Relaxed surfaces of AgBi5Ta4O18 (Pmc21)

Miller indices refer to the conventional cell with roughly a = 25.3 Å, b = 5.5 Å, c = 5.5 Å. A slab's termination, or an adsorbate's site, needn't be the most stable one. Unless it was free, the lattice is the bulk crystal's, which may come from another functional.

A (100) slab (4 Ag, 20 Bi, 72 O and 16 Ta atoms), relaxed in r2SCAN with the first 76 atoms held:
112
Lattice="5.5004 0 0 0 10.8967 0 0 0 40.691" pbc="T T F"
Ag 2.817 1.31 12.129
O 0.28 1.736 12.129
O 3.03 3.713 12.129
Ag 0.067 4.138 12.129
Ag 2.817 6.759 12.129
O 0.28 7.184 12.129
O 3.03 9.161 12.129
Ag 0.067 9.586 12.129
O 4.119 0.194 13.844
O 1.369 5.254 13.844
O 4.119 5.643 13.844
O 1.369 10.702 13.844
Ta 0.074 1.394 14.093
Ta 2.824 4.054 14.093
Ta 0.074 6.843 14.093
Ta 2.824 9.502 14.093
O 1.746 2.507 14.447
O 4.497 2.941 14.447
O 1.746 7.955 14.447
O 4.497 8.39 14.447
O 0.232 0.937 16.033
O 2.982 4.511 16.033
O 0.232 6.386 16.033
O 2.982 9.959 16.033
Bi 2.357 1.212 16.808
Bi 5.108 4.237 16.808
Bi 2.357 6.66 16.808
Bi 5.108 9.685 16.808
O 4.025 0.024 18.306
O 1.268 2.668 18.293
O 4.018 2.78 18.293
O 1.274 5.424 18.306
O 4.025 5.473 18.306
O 1.268 8.117 18.293
O 4.018 8.228 18.293
O 1.274 10.872 18.306
Bi 5.339 1.43 19.388
Bi 2.589 4.018 19.388
Bi 5.339 6.878 19.388
Bi 2.589 9.467 19.388
O 2.733 1.556 20.904
O 5.483 3.892 20.904
O 2.733 7.004 20.904
O 5.483 9.341 20.904
Ta 2.749 1.392 22.67
Ta 5.499 4.056 22.67
Ta 2.749 6.841 22.67
Ta 5.499 9.504 22.67
O 4.446 0.259 22.933
O 1.696 5.189 22.933
O 4.446 5.707 22.933
O 1.696 10.638 22.933
O 1.274 2.571 23.223
O 4.024 2.878 23.223
O 1.274 8.019 23.223
O 4.024 8.326 23.223
O 2.941 0.985 25.025
Bi 5.13 1.211 25.025
Bi 2.38 4.238 25.025
O 0.191 4.463 25.025
O 2.941 6.433 25.025
Bi 5.13 6.659 25.025
Bi 2.38 9.686 25.025
O 0.191 9.912 25.025
O 1.274 2.571 26.826
O 4.024 2.878 26.826
O 1.274 8.019 26.826
O 4.024 8.326 26.826
O 4.446 0.259 27.117
O 1.696 5.189 27.117
O 4.446 5.707 27.117
O 1.696 10.638 27.117
Ta 2.749 1.392 27.379
Ta 5.499 4.056 27.379
Ta 2.749 6.841 27.379
Ta 5.499 9.504 27.379
Bi 2.328 1.219 7.898
Bi 2.328 6.667 7.898
O 0.315 0.969 8.248
O 0.315 6.417 8.248
O 2.75 4.674 8.294
O 2.75 10.123 8.294
O 1.925 2.344 9.757
O 1.925 7.792 9.757
O 4.51 2.908 9.86
O 4.51 8.357 9.86
Ta 2.871 4.081 10.149
Ta 2.871 9.529 10.149
Ta 0.062 1.366 10.163
Ta 0.062 6.815 10.163
O 4.104 0.191 10.38
O 4.104 5.639 10.38
O 1.357 5.196 10.523
O 1.357 10.645 10.523
O 5.473 3.909 29.143
O 5.473 9.358 29.143
O 2.723 1.54 29.15
O 2.723 6.988 29.15
Bi 5.481 1.349 30.655
Bi 2.732 4.036 30.665
Bi 5.481 6.798 30.655
Bi 2.732 9.485 30.665
O 1.299 5.372 31.734
O 4.161 5.374 31.736
O 1.299 10.82 31.734
O 4.161 10.822 31.736
O 1.3 2.747 31.755
O 4.162 2.747 31.755
O 1.3 8.195 31.755
O 4.162 8.196 31.755
Bi 5.481 4.078 32.826
Bi 5.481 9.526 32.826

A (100) slab (2 Ag, 10 Bi, 36 O and 8 Ta atoms), relaxed in r2SCAN:
56
Lattice="5.4483 0 0 0 5.5004 0 0 0 40.691" pbc="T T F"
Ag 1.469 0.218 7.441
O 3.65 0.176 7.393
O 0.237 1.512 8.945
O 0.225 4.278 9.003
Ta 4.163 0.085 9.116
Ta 1.427 2.859 9.62
O 2.865 4.203 9.64
O 2.905 1.556 9.763
O 4.6 0.261 11.301
O 0.956 2.882 11.407
Bi 4.114 2.245 12.007
Bi 1.136 5.267 12.21
O 0.007 1.28 13.589
O 2.733 1.25 13.561
O 2.668 4.007 13.648
O 5.44 4.071 13.651
Bi 1.388 2.632 14.693
Bi 3.981 5.317 14.715
O 3.901 2.769 16.221
O 1.555 5.465 16.225
Ta 1.393 0.006 17.991
Ta 4.057 2.76 17.989
O 0.26 1.706 18.249
O 5.189 4.458 18.26
O 2.879 1.283 18.532
O 2.573 4.034 18.55
O 0.986 0.2 20.346
Bi 1.21 2.389 20.347
O 4.462 2.95 20.345
Bi 4.238 5.14 20.344
O 2.876 1.284 22.141
O 2.569 4.033 22.159
O 0.26 1.708 22.431
O 5.189 4.456 22.442
Ta 1.391 0.009 22.702
Ta 4.055 2.756 22.7
O 1.547 0.019 24.47
O 3.893 2.715 24.466
Bi 1.468 2.567 25.976
Bi 4.06 5.382 25.998
O 0.009 1.321 27.04
O 2.78 1.257 27.043
O 2.716 4 27.13
O 5.441 4.031 27.102
Bi 4.313 2.517 28.481
Bi 1.334 4.995 28.684
O 4.492 0.132 29.284
O 0.849 3.011 29.39
O 2.543 4.307 30.928
Ta 4.021 0.109 31.071
O 2.583 1.453 31.051
Ta 1.285 2.835 31.575
O 5.224 1.528 31.688
O 5.211 4.262 31.746
Ag 3.98 2.968 33.25
O 1.798 2.927 33.297

A (100) slab (2 Ag, 10 Bi, 36 O and 8 Ta atoms), relaxed in r2SCAN with the first 34 atoms held:
56
Lattice="5.4483 0 0 0 5.5004 0 0 0 39.1755" pbc="T T F"
O 2.941 1.746 12.391
O 2.507 4.497 12.391
Ta 4.054 0.074 12.745
Ta 1.394 2.824 12.745
O 0.194 1.369 12.994
O 5.254 4.119 12.994
Ag 1.31 0.067 14.709
O 3.713 0.28 14.709
Ag 4.138 2.817 14.709
O 1.736 3.03 14.709
O 0.194 1.369 16.424
O 5.254 4.119 16.424
Ta 4.054 0.074 16.672
Ta 1.394 2.824 16.672
O 2.941 1.746 17.027
O 2.507 4.497 17.027
O 4.511 0.232 18.613
O 0.937 2.982 18.613
Bi 4.237 2.357 19.388
Bi 1.212 5.108 19.388
O 0.024 1.274 20.885
O 2.78 1.268 20.873
O 2.668 4.018 20.873
O 5.424 4.025 20.885
Bi 1.43 2.589 21.968
Bi 4.018 5.339 21.968
O 3.892 2.733 23.483
O 1.556 5.483 23.483
Ta 4.056 2.749 25.25
Ta 1.392 5.499 25.25
O 0.259 1.696 25.512
O 5.189 4.446 25.512
O 2.878 1.274 25.803
O 2.571 4.024 25.803
Bi 1.435 2.669 7.528
Bi 4.013 5.42 7.528
O 5.363 1.425 8.453
O 0.085 4.176 8.453
O 2.691 1.275 8.601
O 2.757 4.026 8.601
Bi 4.21 2.368 10.109
Bi 1.239 5.118 10.109
O 4.521 0.258 10.772
O 0.927 3.008 10.772
O 0.973 0.174 27.547
O 4.476 2.924 27.547
Bi 1.211 2.344 27.714
Bi 4.237 5.095 27.714
O 2.868 1.241 29.382
O 2.58 3.991 29.382
O 0.256 1.646 29.679
O 5.192 4.397 29.679
Ta 4.043 2.71 30.052
Ta 1.405 5.461 30.052
O 3.848 2.631 31.753
O 1.6 5.382 31.753

A (111) slab (6 Ag, 30 Bi, 108 O and 24 Ta atoms), relaxed in r2SCAN with the first 56 atoms held:
168
Lattice="7.742 0 0 3.8342 26.0798 0 0 0 25.8858" pbc="T T F"
Bi 4.747 11.802 11.278
O 7.249 9.672 11.373
O 2.788 9.96 11.412
O 9.172 22.479 11.404
Bi 8.405 11.77 11.491
O 4.744 23.071 11.52
Ag 6.831 24.775 11.725
Ag 10.775 24.786 11.652
O 2.788 13.523 11.947
O 0.91 0.383 12.029
Bi 6.684 3.392 11.957
O 7.249 13.81 11.994
O 5.338 0.983 12.092
Bi 2.601 3.36 12.169
Bi 8.707 17.345 12.318
O 4.885 4.82 12.443
Bi 4.741 17.331 12.414
O 0.962 4.823 12.506
O 2.853 18.409 12.606
O 6.784 18.405 12.552
O 3.11 7.407 12.796
O 5.367 20.66 12.839
O 6.708 7.366 13.069
O 4.958 9.705 13.11
Ta 3.006 9.135 13.184
Ta 6.835 9.128 13.227
O 6.971 22.825 13.161
Ta 4.933 22.547 13.339
Ta 8.849 22.554 13.293
O 7.258 11.48 13.424
O 8.64 20.57 13.436
O 9.236 24.51 13.488
O 4.958 13.269 13.645
O 10.821 22.146 13.623
O 3.137 0.137 13.67
O 8.839 9.33 13.651
Ta 1.098 0.351 13.921
Ta 5.015 0.358 13.876
Ta 3.006 13.792 13.883
Ta 6.835 13.786 13.926
O 1.533 2.302 13.998
O 2.856 11.4 13.954
O 3.11 15.558 14.019
O 4.839 24.431 14.013
O 6.987 0.65 14.311
O 8.839 13.468 14.272
O 6.708 15.517 14.292
O 2.95 4.541 14.386
O 6.76 4.521 14.436
O 4.885 18.134 14.442
Bi 6.684 19.642 14.396
Bi 4.873 5.623 14.473
O 8.704 18.113 14.5
O 4.806 2.212 14.595
Bi 0.906 5.608 14.569
Bi 10.343 19.61 14.608
Ag 10.701 23.543 6.672
Ag 6.8 23.788 6.881
O 4.892 23.166 7.467
O 8.764 23.528 7.525
O 3.204 10.464 7.616
Bi 4.402 12.241 7.59
O 6.52 10.836 7.81
Bi 8.155 12.224 7.894
O 3.236 14.119 8.097
O 6.592 13.704 8.213
O 4.913 1.548 8.281
O 1.148 1.635 8.271
Bi 6.153 3.487 8.481
O 0.876 4.976 8.543
O 4.672 4.951 8.578
O 6.601 18.941 8.622
Bi 2.352 3.501 8.702
Bi 4.715 17.843 8.746
Bi 8.491 17.886 8.725
O 2.923 18.922 8.663
O 6.983 7.98 9.01
O 9.022 21.147 9.101
O 2.626 7.998 9.197
O 8.717 10.508 9.281
Ta 2.894 9.721 9.373
Ta 6.758 9.664 9.436
Ta 8.754 23.074 9.355
Ta 4.892 23.171 9.358
O 10.735 23.302 9.452
O 3.545 12.101 9.58
O 4.701 21.133 9.602
O 5.327 25.041 9.571
O 8.768 13.563 9.724
O 6.839 22.665 9.691
O 4.878 9.81 9.845
O 6.917 0.606 9.942
Ta 1.053 0.811 9.94
Ta 2.921 14.3 9.949
O 7.191 16.08 9.87
Ta 4.912 0.832 10.011
O 8.521 24.972 9.98
Ta 6.795 14.314 10.055
O 2.634 16.066 10.123
O 6.649 12.017 10.218
O 5.343 2.87 10.341
Bi 8.606 6.107 10.337
O 3.045 1.177 10.357
O 6.73 5.011 10.446
O 4.918 14.279 10.421
Bi 10.47 20.388 10.423
O 2.794 4.94 10.497
Bi 4.71 5.996 10.478
O 1.034 2.826 10.596
O 8.674 18.661 10.589
O 4.861 18.618 10.654
Bi 6.428 20.375 10.662
O 3.39 8.898 15.149
Bi 8.72 11.173 15.126
O 6.725 9.371 15.247
O 5.273 21.867 15.294
Bi 4.584 11.207 15.415
O 8.571 22.442 15.402
Ag 6.838 24.147 15.494
Ag 10.801 24.256 15.608
Bi 3.098 2.848 15.749
O 6.689 12.908 15.774
O 3.485 13.325 15.768
O 1.543 0.134 15.94
O 8.619 25.744 15.902
Bi 4.834 16.82 16.416
O 1.112 4.53 16.461
O 4.594 4.487 16.533
Bi 8.626 16.773 16.53
O 6.774 18.1 16.478
O 2.917 18.037 16.597
O 8.897 9.123 16.899
O 2.987 11.069 16.921
Bi 6.922 2.692 16.985
Ta 3.057 8.948 16.978
O 10.794 22.327 16.962
Ta 4.974 22.072 17.137
Ta 8.805 22.162 17.231
Ta 6.887 9.287 17.25
O 4.92 9.462 17.251
O 6.916 21.533 17.499
Ta 6.896 13.15 17.634
Ta 3.088 13.351 17.605
O 6.935 14.953 17.603
O 3.239 7.236 17.654
O 3.052 15.128 17.709
Ta 8.855 25.8 17.715
Ta 5.076 25.923 17.718
O 9.247 20.386 17.816
O 5.237 23.833 17.752
O 10.819 25.501 17.808
O 5.311 1.561 17.949
O 7.057 11.056 17.926
O 8.915 13.046 17.889
O 4.599 20.399 18.022
O 0.747 1.6 18.103
O 4.952 12.975 18.148
O 6.87 7.794 18.229
O 8.694 23.78 18.162
Bi 0.875 5.442 18.345
O 6.939 25.947 18.279
Bi 4.475 5.418 18.403
O 4.985 17.717 18.358
O 8.594 17.742 18.389
Bi 6.717 19.067 18.394
O 6.91 4.171 18.496
Bi 2.919 18.928 18.579
O 2.701 4.514 18.917

A (211) slab (6 Ag, 30 Bi, 108 O and 24 Ta atoms), relaxed in r2SCAN with the first 60 atoms held:
168
Lattice="7.742 0 0 -0.0736 26.9278 0 0 0 25.8476" pbc="T T F"
Ag 6.831 23.287 10.892
Bi 0.906 3.911 10.983
O 2.856 9.732 11.197
O 4.958 11.625 11.157
O 5.367 19.055 11.411
O 4.744 24.915 11.433
Ta 3.006 12.109 11.468
Ta 6.835 12.097 11.509
O 1.43 25.5 11.581
Bi 2.85 0.975 11.79
O 1.097 11.733 11.806
O 3.11 13.837 11.853
Bi 6.509 0.914 11.995
O 0.898 18.882 11.989
O 6.971 21.153 12.037
O 3.415 7.275 12.105
O 6.708 13.758 12.117
Ta 1.107 20.866 12.129
O 6.695 7.554 12.184
Ta 4.933 20.853 12.173
Bi 0.913 9.397 12.313
O 3.079 20.415 12.398
O 1.051 2.32 12.474
O 4.87 2.314 12.537
Bi 4.57 9.335 12.52
O 4.885 16.327 12.638
O 1.494 22.774 12.6
O 0.962 16.298 12.693
Bi 6.684 17.827 12.807
Bi 2.601 17.765 13.012
O 6.971 24.438 13.023
O 4.839 22.622 13.109
O 7.018 4.83 13.191
O 6.695 11.006 13.22
O 3.415 11.282 13.308
Ta 1.107 24.627 13.258
Ta 4.933 24.614 13.302
O 2.874 4.751 13.455
O 3.079 24.855 13.73
O 5.367 26.534 13.656
Ta 6.914 6.485 13.821
O 1.123 7.061 13.829
Ta 3 6.473 13.862
O 5.338 19.948 13.956
Bi 4.873 14.736 14.131
Bi 0.906 14.708 14.224
O 0.91 20.517 14.155
O 0.898 26.36 14.234
O 5.004 6.613 14.311
O 2.926 1.741 14.404
O 6.858 1.768 14.357
O 3.424 8.773 14.392
O 2.95 15.751 14.513
Ag 6.941 22.195 14.529
Bi 1.039 2.826 14.598
O 6.76 15.748 14.567
Ag 2.997 22.174 14.6
Bi 4.814 2.798 14.69
O 6.764 8.619 14.905
O 1.123 10.512 14.865
O 0.951 12.749 7.267
O 4.578 12.695 7.446
O 6.441 10.756 7.711
O 1.503 20.2 7.749
Ta 6.75 12.916 7.815
O 6.535 14.648 7.828
O 0.8 26.728 7.849
Ta 2.78 13.111 7.951
O 5.4 0.137 8.104
O 3.099 22.331 8.058
O 6.938 21.838 8.24
Bi 6.512 1.983 8.32
O 4.807 20.152 8.316
O 7.194 8.098 8.437
Bi 2.487 1.937 8.526
Bi 0.459 9.896 8.55
Ta 1.101 21.891 8.486
O 2.975 8.616 8.561
O 2.792 14.726 8.62
Ta 4.884 22.082 8.602
O 4.75 3.081 8.73
O 0.966 3.316 8.838
O 5.286 23.975 8.785
O 1.025 17.503 8.905
Bi 4.577 10.059 8.951
O 4.649 17.494 8.996
O 0.988 23.827 8.991
Bi 2.601 18.865 9.164
Bi 6.244 18.814 9.297
O 3.075 25.683 9.256
Ta 1.021 25.787 9.373
O 2.743 12.008 9.477
Ta 4.957 25.819 9.481
O 7.095 12.613 9.611
O 3.191 5.789 9.656
O 6.625 5.663 9.94
O 6.934 25.893 10.019
O 1.557 0.77 10.069
Ta 2.979 7.465 10.144
Ta 6.854 7.393 10.189
O 4.996 8.225 10.151
O 1.364 21.193 10.201
Bi 0.943 15.92 10.315
O 4.682 21.774 10.439
O 6.748 2.685 10.468
Bi 4.711 15.86 10.452
O 4.801 0.527 10.634
O 2.912 2.865 10.594
O 1.087 7.609 10.584
O 7.319 9.915 10.558
Bi 4.838 3.9 10.721
O 2.827 16.876 10.842
O 6.744 16.907 10.753
Ag 2.906 23.589 10.752
O 1.514 17.915 15.029
O 1.008 23.572 15.101
Ta 6.94 11.006 15.246
Ta 2.98 10.888 15.301
O 5.337 24.41 15.318
O 5.026 10.625 15.451
Bi 6.749 26.81 15.509
O 7.07 12.778 15.612
O 7.196 5.801 15.745
O 3.119 20.018 15.74
O 2.911 6.497 15.866
O 4.704 17.807 15.855
Bi 2.571 26.77 15.908
O 3.05 12.612 16.006
O 6.975 19.3 15.978
Ta 1.097 19.774 15.98
Ta 5.021 19.813 15.984
Bi 4.825 8.395 16.057
O 0.929 1.307 16.218
O 5.202 21.829 16.195
O 0.893 15.232 16.333
O 5.045 1.145 16.355
O 4.811 15.109 16.39
Bi 2.746 16.909 16.506
O 2.914 3.703 16.632
Bi 0.596 8.458 16.623
Bi 6.554 16.504 16.698
O 2.937 9.786 16.801
Ta 1.164 23.532 16.928
O 7.314 10.276 16.984
O 1.013 21.427 17.001
Ta 5.088 23.672 16.968
O 1.172 25.356 17.053
O 3.121 23.359 17.237
Ta 3.034 5.325 17.322
O 1.449 18.614 17.531
Ta 6.936 5.539 17.556
O 6.963 23.42 17.589
Bi 4.347 13.512 17.672
Bi 0.652 13.643 17.723
O 4.926 5.602 17.798
O 4.915 25.404 17.811
O 7.151 3.768 17.902
O 5.148 19.721 17.916
O 2.758 0.613 17.988
O 7.03 7.47 17.975
O 1.358 5.683 18.082
O 6.74 14.782 18.248
Bi 0.956 1.795 18.317
Ag 6.853 21.04 18.281
Bi 4.984 0.511 18.429
O 7.164 0.47 18.375
O 2.647 14.371 18.401
Ag 3.139 19.479 18.537

A (100) slab (4 Ag, 20 Bi, 72 O and 16 Ta atoms), relaxed in r2SCAN:
112
Lattice="7.742 0 0 0.0736 7.7417 0 0 0 40.691" pbc="T T F"
O 5.09 7.142 7.528
O 0.851 7.19 7.519
Bi 2.89 0.556 7.727
Bi 6.748 0.669 7.657
O 2.969 6.657 9.088
O 1.402 1.128 9.31
O 4.443 1.142 9.255
O 6.788 2.559 9.372
O 0.699 4.824 9.463
O 6.844 7.308 9.539
O 5.19 4.831 9.57
O 2.921 3.269 9.692
Ta 1.009 6.658 9.659
Ta 4.924 6.677 9.671
Ta 0.98 2.941 9.951
Ta 4.837 2.937 9.965
O 1.233 6.832 11.42
O 4.714 6.959 11.422
O 4.972 2.786 11.72
O 0.841 2.873 11.711
Bi 2.858 0.778 13.059
Bi 6.642 0.895 13.086
Bi 6.766 4.663 13.104
Bi 2.815 4.751 13.095
O 0.936 0.86 14.17
O 4.748 0.913 14.185
O 2.857 2.847 14.176
O 6.777 2.781 14.196
O 4.845 4.749 14.165
O 0.916 4.803 14.175
O 2.951 6.643 14.168
O 6.765 6.706 14.166
Bi 0.845 2.502 15.667
Bi 4.496 2.702 15.663
Bi 4.745 6.388 15.67
Bi 0.666 6.6 15.666
O 7.265 0.815 16.442
O 2.794 1.41 16.44
O 3.431 4.695 16.441
O 6.7 5.298 16.441
O 4.976 1.37 18.024
O 7.235 2.999 18.026
O 1.141 5.243 18.028
O 3.404 6.869 18.033
Ta 3.005 0.984 18.387
Ta 6.829 1.031 18.386
Ta 2.996 4.901 18.376
Ta 6.911 4.856 18.378
O 1.126 0.813 18.63
O 2.806 3.024 18.625
O 5.034 4.683 18.633
O 6.713 6.896 18.633
O 3.391 0.889 20.347
O 6.735 1.416 20.346
Ag 1.096 2.9 20.342
Ag 4.894 2.974 20.345
O 7.299 4.76 20.344
O 2.901 5.287 20.345
Ag 1.06 6.845 20.346
Ag 5.004 6.771 20.349
O 1.126 0.812 22.058
O 2.806 3.025 22.058
O 5.034 4.684 22.061
O 6.714 6.895 22.066
Ta 3.003 0.985 22.313
Ta 6.83 1.03 22.315
Ta 2.995 4.902 22.305
Ta 6.912 4.855 22.304
O 4.975 1.372 22.663
O 7.238 2.998 22.658
O 1.142 5.241 22.667
O 3.4 6.87 22.665
O 3.431 4.686 24.248
O 7.265 0.824 24.25
O 2.792 1.427 24.25
O 6.702 5.281 24.251
Bi 0.837 2.517 25.021
Bi 4.5 2.729 25.025
Bi 4.753 6.373 25.024
Bi 0.662 6.573 25.028
O 0.937 0.878 26.526
O 4.751 0.932 26.516
O 2.857 2.835 26.525
O 6.785 2.773 26.523
O 4.844 4.731 26.521
O 0.914 4.784 26.505
O 2.943 6.652 26.495
O 6.764 6.718 26.515
Bi 2.858 0.792 27.587
Bi 6.65 0.88 27.596
Bi 6.766 4.649 27.632
Bi 2.807 4.766 27.605
O 1.138 6.657 28.971
O 4.749 6.744 28.98
O 5.067 2.961 29.271
O 0.806 3.088 29.269
Ta 1.003 6.808 30.726
Ta 4.888 6.812 30.74
Ta 1.017 2.806 31.02
Ta 4.843 2.787 31.032
O 6.829 7.14 30.999
O 1.282 0.96 31.121
O 4.533 0.954 31.228
O 2.936 3.437 31.152
O 2.954 6.43 31.319
O 0.609 5.013 31.436
O 5.31 4.999 31.381
O 6.804 2.786 31.603
Bi 6.797 4.426 32.964
Bi 2.914 4.54 33.034
O 1.182 3.271 33.163
O 4.685 3.319 33.172
